Relaxed structures: Al0.75Ga0.25As0.625Sb0.375/In0.4375Ga0.5625As0.625Sb0.375 on InP(001)

Each layer is strained to the substrate's lattice, and an alloy is one quasirandom cell.

Bulk In0.4375Ga0.5625As0.625Sb0.375, strained in its (001) plane (10 As, 9 Ga, 7 In and 6 Sb atoms), relaxed in r2SCAN+rVV10:
32
Lattice="8.3226 0 0 0 8.3226 0 0 0 12.2613" pbc="T T T"
Ga 4.173 4.116 0.536
In 4.109 0.04 0.649
In 8.298 4.123 0.551
In 0.085 0.058 0.682
Sb 2.191 4.091 2.209
Sb 6.117 4.068 2.247
As 2.125 0.103 2.327
Sb 6.232 0.077 2.387
Ga 2.203 2.023 3.838
In 2.202 6.324 3.849
Ga 6.101 2.118 3.966
In 6.111 6.188 4.003
Sb 0.018 2.131 5.32
As 4.126 2.056 5.435
Sb 0.048 6.175 5.544
As 4.102 6.272 5.651
Ga 4.084 4.112 6.877
Ga 4.159 0.053 6.981
Ga 0.119 4.081 7.025
In 8.289 0.065 7.151
As 2.135 4.044 8.386
Sb 6.229 4.144 8.438
As 2.214 0.109 8.482
As 6.083 0.013 8.566
Ga 2.141 2.102 9.888
In 2.124 6.212 9.883
Ga 6.193 2.017 9.973
Ga 6.185 6.305 9.979
As 0.03 2.044 11.218
As 4.141 2.148 11.345
As 8.249 6.293 11.34
As 4.223 6.169 11.458

A superlattice of the two layers (19 Al, 30 As, 17 Ga, 12 In and 18 Sb atoms), relaxed in r2SCAN:
96
Lattice="8.3226 0 0 0 8.3226 0 0 0 35.799" pbc="T T T"
Al 4.149 0.035 0.811
Al 4.132 4.125 0.762
Al 0.002 0.082 0.934
Al 0.027 4.085 0.909
As 6.213 0.047 2.226
As 2.112 4.115 2.213
As 6.212 4.119 2.153
As 2.101 0.043 2.251
Al 2.013 6.219 3.524
Al 6.303 6.214 3.497
Al 2.096 2.102 3.637
Ga 6.211 2.115 3.618
As 8.312 6.188 4.929
As 4.158 2.125 5.016
As 8.313 2.12 4.955
Sb 4.168 6.217 5.036
Al 8.316 8.317 6.214
Ga 4.165 0.124 6.409
Al 8.314 4.148 6.402
Ga 4.166 4.057 6.544
Sb 2.025 0.031 7.87
Sb 6.294 0.027 7.877
As 2.03 4.115 7.853
As 6.287 4.109 7.864
Al 2.072 6.12 9.274
Al 6.25 6.117 9.279
Al 1.958 2.19 9.391
Ga 6.357 2.168 9.395
As 0.003 2.127 10.882
Sb 4.167 2.128 10.856
Sb 4.163 6.201 10.86
Sb 8.322 6.22 10.873
Al 0.005 0.121 12.319
Al 4.167 0.009 12.403
Al 8.32 4.064 12.38
Al 4.174 4.162 12.502
As 2.061 0.035 13.732
As 6.272 0.032 13.733
As 2.042 4.139 13.773
As 6.292 4.149 13.8
Al 2.08 2.084 15.144
Al 1.974 6.253 15.071
Al 6.366 6.271 15.104
Ga 6.25 2.072 15.168
As 0.018 2.06 16.491
As 4.153 2.125 16.499
Sb 4.156 6.194 16.545
As 0.025 6.29 16.545
Ga 4.158 4.038 18.008
In 0.005 4.145 18.058
In 0.083 0.05 18.167
In 4.117 0.112 18.157
Sb 2.21 4.069 19.715
Sb 6.114 4.067 19.705
As 2.122 0.126 19.815
Sb 6.241 0.072 19.88
Ga 2.194 2.021 21.349
In 2.215 6.332 21.313
Ga 6.117 2.126 21.438
In 6.097 6.174 21.479
Sb 0.013 2.136 22.815
As 4.139 2.056 22.91
Sb 0.049 6.173 22.999
As 4.098 6.272 23.128
Ga 4.086 4.111 24.35
Ga 4.163 0.054 24.453
Ga 0.119 4.093 24.498
In 8.284 0.055 24.619
As 2.212 0.107 25.944
As 2.135 4.047 25.85
Sb 6.23 4.149 25.907
As 6.082 0.01 26.036
Ga 2.139 2.103 27.345
In 2.123 6.211 27.345
Ga 6.19 2.018 27.434
Ga 6.183 6.305 27.447
As 0.031 2.044 28.67
As 4.136 2.153 28.804
As 8.249 6.294 28.8
As 4.22 6.16 28.918
Ga 4.176 4.114 30.267
In 8.293 4.12 30.26
In 4.096 0.035 30.352
In 0.094 0.062 30.393
Sb 2.179 4.09 31.919
As 2.126 0.096 32.044
Sb 6.129 4.052 31.97
Sb 6.225 0.08 32.065
Ga 2.197 2.028 33.541
In 2.174 6.312 33.567
Ga 6.101 2.087 33.675
In 6.127 6.203 33.68
Sb 0.021 2.081 35.036
As 4.116 2.064 35.132
Sb 0.022 6.248 35.28
As 4.118 6.255 35.32
